LaAt3 (Cmcm)

The starting structure is a guess, made by putting other elements into another crystal's structure, with its cell estimated from like compounds, by learned potentials and a fit to DFT's volumes.

We optimised the atoms and lattice with plane-wave r2SCAN+D3(BJ) in our DFT code, keeping the symmetry. For comparison we relaxed it with the hybrid HSE06+D3(BJ) (our DFT code) and rVV10 (our DFT code).

Computing times, on virtual CPUs of a shared AMD EPYC server
Method | k-points | One run
r2SCAN+D3(BJ) (our DFT code) | 9×9×4 | 2 min on 2 CPUs
r2SCAN+D3(BJ) (VASP) | 9×9×4 | not given
rVV10 (our DFT code) | 9×9×4 | 68 s on 8 CPUs
r2SCAN+D3(BJ)-ATM (our DFT code) | 9×9×4 | 3.7 min on 2 CPUs
mTASK (VASP) | 9×9×4 | not given
DD-r2SCANH (our DFT code) | 4×4×2 | 1.9 min on 4 CPUs
HSE06+D3(BJ) (our DFT code) | 4×4×2 | 93 s on 4 CPUs
HSE06+D3(BJ) (VASP) | 4×4×2 | not given
One run is the wall time to compute the 8-atom cell from scratch, at fixed geometry with those k-points, plus any analysis of its bands, orbitals and charges, which differs between methods. One run of DD-r2SCANH (our DFT code) leaves out the run for its permittivity. Semilocal runs correct the energies, forces and stresses of HSE06+D3(BJ) (our DFT code) for a coarse k-mesh, and a single run's time leaves them out.

Spin-orbit coupling splits the 6p bands of At by 2 eV or more, so the gaps, masses and densities of states of a method without it are rough. HSE06+D3(BJ) (our DFT code): In tests on layered crystals, this functional made a layer's own lattice about 1% too small, and put the layers about 3% too close. The HSE06+D3(BJ) k-mesh is coarse, which can put its gap about 0.05 eV off.

data_LaAt3
_symmetry_space_group_name_H-M 'Cmcm'
_symmetry_Int_Tables_number 63
_cell_length_a 4.497
_cell_length_b 14.603
_cell_length_c 10.397
_cell_angle_alpha 90
_cell_angle_beta 90
_cell_angle_gamma 90
loop_
_atom_site_label
_atom_site_fract_x
_atom_site_fract_y
_atom_site_fract_z
La1 0 0.2426 0.75
At1 0 0.4215 0.25
At2 0 0.1435 0.0648

Property | Method and value
Band gap (eV) | r2SCAN+D3(BJ) gives 1.83, HSE06+D3(BJ) gives 1.90, rVV10 gives 1.36
Formation energy (eV/atom) | r2SCAN+D3(BJ) gives −1.806, HSE06+D3(BJ) gives −1.823, rVV10 gives −1.507
Volume per atom (Å³) | r2SCAN+D3(BJ) gives 42.67, HSE06+D3(BJ) gives 39.25, rVV10 gives 42.81
Bulk modulus (GPa) | HSE06+D3(BJ) gives 24

In r2SCAN+D3(BJ) the gap is indirect; the valence edge is mainly At p. mTASK in the program VASP disagrees on the band gap, giving 2.74 eV. The hybrid DD-r2SCANH in our DFT code disagrees on the band gap, giving 2.61 eV.

At 0 K, r2SCAN+D3(BJ) finds no imaginary vibration at the zone centre.